Relaxed surfaces of FeVP (Pnma)

Miller indices refer to the conventional cell with roughly a = 5.8 Å, b = 3.5 Å, c = 6.8 Å. A slab's termination, or an adsorbate's site, needn't be the most stable one. Unless it was free, the lattice is the bulk crystal's, which may come from another functional.

A (210) slab (20 Fe, 20 P and 20 V atoms), relaxed in r2SCAN:
60
Lattice="6.6226 0 0 0 9.1048 0 0 0 24.8351" pbc="T T F"
P 0.808 0.839 7.179
P 2.503 5.392 7.179
V 2.093 3.02 7.672
V 1.218 7.572 7.672
Fe 2.944 0.435 7.782
Fe 0.367 4.988 7.782
Fe 6.247 2.59 7.907
Fe 3.686 7.142 7.907
V 5.495 0.061 8.462
P 4.175 2.147 8.476
V 4.439 4.613 8.462
P 5.759 6.7 8.476
P 0.806 3.524 9.584
P 2.505 8.077 9.584
V 1.173 1.058 9.665
V 2.138 5.61 9.665
Fe 2.911 3.045 10.094
Fe 0.4 7.598 10.094
Fe 3.74 0.647 10.219
Fe 6.194 5.199 10.219
V 5.437 2.6 10.596
V 4.497 7.153 10.596
P 5.842 0.178 10.84
P 4.092 4.731 10.84
P 2.504 1.675 11.759
P 0.808 6.228 11.759
V 1.171 3.818 11.998
V 2.14 8.37 11.998
Fe 0.416 1.223 12.332
Fe 2.896 5.775 12.332
Fe 3.727 3.33 12.504
Fe 6.207 7.882 12.504
V 4.483 0.735 12.837
V 5.451 5.287 12.837
P 5.815 2.877 13.076
P 4.119 7.429 13.076
P 2.53 4.374 13.995
P 0.781 8.927 13.995
V 2.126 1.952 14.239
V 1.185 6.504 14.239
Fe 0.429 3.905 14.616
Fe 2.883 8.457 14.616
Fe 6.222 1.507 14.742
Fe 3.712 6.059 14.742
V 4.485 3.494 15.17
V 5.449 8.046 15.17
P 4.118 1.027 15.251
P 5.816 5.58 15.251
P 0.864 2.405 16.359
V 2.184 4.492 16.373
P 2.447 6.957 16.359
V 1.128 9.044 16.373
Fe 2.936 1.962 16.928
Fe 0.375 6.514 16.928
Fe 6.255 4.117 17.053
Fe 3.679 8.669 17.053
V 5.404 1.533 17.162
V 4.53 6.085 17.162
P 4.119 3.713 17.656
P 5.815 8.265 17.656

A (112) slab (20 Fe, 20 P and 20 V atoms), relaxed in r2SCAN:
60
Lattice="6.8149 0 0 -3.2488 8.9302 0 0 0 24.6324" pbc="T T F"
P 5.323 2.041 7.2
P 2.573 4.218 7.176
Fe 3.976 5.946 7.267
Fe 1.515 8.874 7.709
Fe 0.498 1.021 7.816
V 0.397 3.507 7.795
V -0.927 8.032 7.917
V 3.008 1.949 8.12
P -0.741 5.656 8.166
P 3.442 7.842 8.218
Fe 4.718 3.865 8.325
V 1.562 6.204 8.279
Fe 2.47 4.134 9.455
P 3.618 0.145 9.655
V 5.546 1.775 9.689
P 1.121 2.368 9.67
V 4.212 6.11 9.833
Fe -0.1 6.936 10.059
Fe 2.237 8.007 10.097
V -2.084 8.861 10.197
V -0.146 4.368 10.291
P 4.31 3.7 10.594
Fe 2.978 1.951 10.702
P 1.817 5.91 10.669
Fe 0.602 2.094 11.727
P 6.099 0.368 11.791
P -1.44 7.04 11.807
V 2.326 4.03 12.147
V 0.492 8.623 12.055
Fe 4.921 4.954 12.272
Fe 0.428 5.985 12.361
V 3.023 6.909 12.486
V 4.858 2.316 12.578
P 2.499 1.641 12.842
P -0.026 3.899 12.826
Fe -2.068 8.845 12.906
Fe 5.619 0.058 13.931
P 3.531 5.029 13.964
P 1.039 7.239 14.039
V -1.32 6.571 14.342
V 0.618 2.078 14.435
Fe 3.112 2.932 14.536
Fe -1.366 4.003 14.574
V 1.137 4.828 14.8
V 3.052 0.234 14.944
P 4.98 1.863 14.978
P -2.587 8.571 14.963
Fe 2.879 6.805 15.178
Fe 0.63 7.074 16.308
P 1.907 3.097 16.414
V 3.787 4.735 16.354
V 5.589 0.059 16.513
P -0.726 5.283 16.467
V -0.539 2.907 16.716
Fe 1.284 0.988 16.817
V -1.863 7.432 16.837
Fe 3.834 2.065 16.924
Fe 1.373 4.993 17.366
P 0.026 8.898 17.433
P 2.776 6.721 17.457

A (101) slab (12 Fe, 12 P and 12 V atoms), relaxed in r2SCAN:
36
Lattice="3.4859 0 0 0 8.8403 0 0 0 26.4138" pbc="T T F"
P 2.614 8.619 7.083
V 0.871 1.515 7.413
V 2.614 6.251 7.643
Fe 0.871 4.257 7.812
P 2.614 2.947 8.306
Fe 0.871 8.001 8.39
Fe 2.614 0.861 9.136
P 0.871 5.959 9.31
Fe 2.614 4.676 9.728
V 0.871 2.707 10.116
P 0.871 0.269 10.373
V 2.614 7.336 10.355
P 2.614 3.588 11.656
V 0.871 5.386 11.689
V 2.614 1.158 11.889
Fe 0.871 8.053 12.312
P 2.614 6.803 12.73
Fe 0.871 3.014 12.853
Fe 2.614 4.743 13.561
P 0.871 0.955 13.684
Fe 2.614 8.544 14.102
V 0.871 6.6 14.525
V 2.614 2.372 14.725
P 0.871 4.17 14.758
P 2.614 7.487 16.04
V 0.871 0.421 16.059
V 2.614 5.049 16.299
Fe 0.871 3.082 16.685
P 2.614 1.799 17.103
Fe 0.871 6.896 17.28
Fe 2.614 8.598 18.024
P 0.871 4.81 18.11
Fe 2.614 3.505 18.598
V 0.871 1.506 18.77
V 2.614 6.245 19.001
P 0.871 7.98 19.333

A (013) slab (24 Fe, 24 P and 24 V atoms), relaxed in r2SCAN:
72
Lattice="5.8559 0 0 0 12.3783 0 0 0 24.7125" pbc="T T F"
P 4.371 3.1 7.247
P 4.413 9.288 7.246
V 5.615 0.958 7.39
V 3.169 7.146 7.39
Fe 4.92 5.28 7.546
Fe 3.864 11.468 7.546
Fe 0.815 3.415 7.732
Fe 2.112 9.604 7.731
P 1.323 5.661 7.756
P 1.606 11.85 7.755
V 2.814 1.511 8.208
V 0.114 7.7 8.208
V 3.018 4.313 9.028
V 5.767 10.502 9.027
P 4.52 0.311 9.395
Fe 5.037 2.484 9.38
P 4.264 6.5 9.395
Fe 3.747 8.673 9.38
Fe 0.838 0.513 9.686
Fe 2.09 6.702 9.687
P 1.377 2.63 9.803
P 1.551 8.82 9.803
V 0.189 4.917 9.893
V 2.739 11.106 9.893
V 3.068 1.331 11.028
V 5.715 7.52 11.028
P 4.279 3.543 11.188
P 4.504 9.732 11.188
Fe 3.774 5.653 11.302
Fe 5.009 11.843 11.302
Fe 2.095 3.756 11.528
Fe 0.832 9.945 11.528
P 1.595 5.881 11.65
P 1.333 12.07 11.65
V 0.13 1.876 11.865
V 2.797 8.065 11.865
V 5.725 4.613 12.848
V 3.058 10.802 12.848
P 4.261 0.608 13.063
P 4.523 6.797 13.063
Fe 3.76 2.732 13.185
Fe 5.023 8.922 13.185
Fe 2.082 0.835 13.411
Fe 0.846 7.024 13.411
P 1.576 2.945 13.524
P 1.351 9.134 13.524
V 2.787 5.157 13.684
V 0.14 11.346 13.685
V 5.667 1.571 14.82
V 3.117 7.761 14.819
P 4.479 3.858 14.909
P 4.305 10.047 14.909
Fe 5.017 5.975 15.026
Fe 3.766 12.165 15.026
Fe 0.819 4.005 15.333
P 1.336 6.178 15.318
Fe 2.109 10.194 15.333
P 1.592 12.367 15.318
V 2.839 2.175 15.685
V 0.09 8.364 15.685
V 3.042 4.977 16.504
V 5.742 11.166 16.505
P 4.534 0.827 16.957
Fe 5.04 3.073 16.982
P 4.25 7.017 16.956
Fe 3.743 9.262 16.98
Fe 0.936 1.209 17.167
Fe 1.992 7.398 17.167
V 0.241 5.531 17.322
V 2.687 11.719 17.323
P 1.485 3.389 17.466
P 1.443 9.578 17.466
